Relaxed structures: Fm-3m Co(110) on P-4m2 AlInAs2(100) [zincblende (110)]

3 cells of Co(110) on 1 of AlInAs2(100), with [1-1-2] along [010]; the film is strained by −2.8% and −3.5% in the plane and +3.4% along its normal. The learned potential PET-MAD placed the film on the substrate, for up to three pairs of terminations. DFT then relaxed up to 6 Å on each side of the interface, with the rest of the substrate held and the rest of the film rigid, and the same atoms of each slab alone.

The interface (Al6As12Co30In6), relaxed in r2SCAN+rVV10:
54
Lattice="4.1398 0 0 0 5.8982 0 0 0 50.4" pbc="T T F"
As 2.068 4.077 7.269
In 4.138 5.458 7.923
As 0.001 1.599 9.515
Al 2.072 2.947 9.45
As 2.074 4.267 11.572
In 0.004 5.884 11.611
As 0 1.601 13.656
Al 2.07 2.949 13.656
In 0 0 15.726
As 2.07 4.297 15.726
As 0 1.601 17.796
Al 2.07 2.949 17.796
In 0 0 19.866
As 2.07 4.297 19.866
As 0 1.601 21.936
Al 2.07 2.949 21.936
In 0 0 24.006
As 2.07 4.297 24.006
Al 2.062 2.929 26.03
As 4.129 1.609 26.058
As 2.064 4.297 28.045
In 4.125 5.878 28.086
As 0.335 1.313 30.349
Al 1.78 3.455 30.32
Co 2.421 1.347 31.658
Co 3.815 3.324 31.693
Co 0.992 5.316 31.742
Co 1.744 3.338 32.939
Co 3.077 5.287 32.907
Co 0.337 1.369 32.976
Co 2.412 1.367 34.197
Co 3.798 3.335 34.204
Co 1.024 5.298 34.22
Co 0.343 1.37 35.462
Co 1.724 3.334 35.456
Co 3.1 5.302 35.46
Co 2.413 1.371 36.73
Co 3.793 3.336 36.729
Co 1.033 5.303 36.737
Co 0.343 1.372 37.993
Co 1.723 3.338 37.993
Co 3.103 5.304 37.993
Co 2.413 1.372 39.273
Co 3.793 3.338 39.273
Co 1.033 5.304 39.273
Co 0.343 1.372 40.554
Co 1.723 3.338 40.554
Co 3.103 5.304 40.554
Co 2.413 1.372 41.835
Co 3.793 3.338 41.835
Co 1.033 5.304 41.835
Co 0.343 1.372 43.116
Co 1.723 3.338 43.116
Co 3.103 5.304 43.116

The strained slab of Fm-3m Co(110) alone (Co30), relaxed in r2SCAN+rVV10:
30
Lattice="4.1398 0 0 0 5.8982 0 0 0 25.6" pbc="T T F"
Co 2.413 1.373 7.205
Co 3.793 3.339 7.205
Co 1.033 5.305 7.205
Co 0.343 1.372 8.334
Co 1.723 3.338 8.334
Co 3.103 5.304 8.334
Co 2.413 1.372 9.622
Co 3.793 3.339 9.622
Co 1.033 5.304 9.622
Co 0.343 1.372 10.897
Co 1.723 3.339 10.897
Co 3.103 5.304 10.897
Co 2.413 1.372 12.179
Co 3.793 3.339 12.179
Co 1.033 5.304 12.179
Co 0.343 1.373 13.44
Co 1.723 3.339 13.44
Co 3.103 5.305 13.44
Co 2.413 1.373 14.721
Co 3.793 3.339 14.721
Co 1.033 5.305 14.721
Co 0.343 1.373 16.002
Co 1.723 3.339 16.002
Co 3.103 5.305 16.002
Co 2.413 1.373 17.283
Co 3.793 3.339 17.283
Co 1.033 5.305 17.283
Co 0.343 1.373 18.564
Co 1.723 3.339 18.564
Co 3.103 5.305 18.564

The interface (Al6As12Co30In6), relaxed in r2SCAN+rVV10:
54
Lattice="4.1398 0 0 0 5.8982 0 0 0 50.4" pbc="T T F"
As 4.136 1.471 7.123
Al 2.066 2.555 7.866
In 0.002 0.035 9.355
As 2.07 4.321 9.534
As 0 1.577 11.521
Al 2.07 2.933 11.576
In 0 0 13.619
As 2.07 4.297 13.619
As 0 1.601 15.689
Al 2.07 2.949 15.689
In 0 0 17.759
As 2.07 4.297 17.759
As 0 1.601 19.828
Al 2.07 2.949 19.828
In 0 0 21.898
As 2.07 4.297 21.898
As 0 1.601 23.968
Al 2.07 2.949 23.968
As 2.07 4.287 26.034
In 0 5.856 25.984
As 0.04 1.592 27.997
Al 2.111 2.925 28.087
In 3.859 0.344 30.231
As 2.282 3.885 30.385
Co 1.721 0.022 31.843
Co 0.254 3.984 31.763
Co 2.917 2.094 31.9
Co 3.75 0.08 33.069
Co 0.9 2.032 33.053
Co 2.317 4.012 33.141
Co 0.256 4.01 34.344
Co 1.652 0.084 34.355
Co 3.003 2.043 34.372
Co 3.715 0.076 35.603
Co 0.941 2.047 35.606
Co 2.328 4.013 35.615
Co 1.641 0.081 36.877
Co 3.018 2.048 36.884
Co 0.26 4.013 36.879
Co 3.71 0.083 38.141
Co 0.95 2.049 38.141
Co 2.33 4.015 38.141
Co 1.64 0.083 39.421
Co 3.02 2.049 39.421
Co 0.26 4.015 39.421
Co 3.71 0.083 40.702
Co 0.95 2.049 40.702
Co 2.33 4.015 40.702
Co 1.64 0.083 41.983
Co 3.02 2.049 41.983
Co 0.26 4.015 41.983
Co 3.71 0.083 43.264
Co 0.95 2.049 43.264
Co 2.33 4.015 43.264
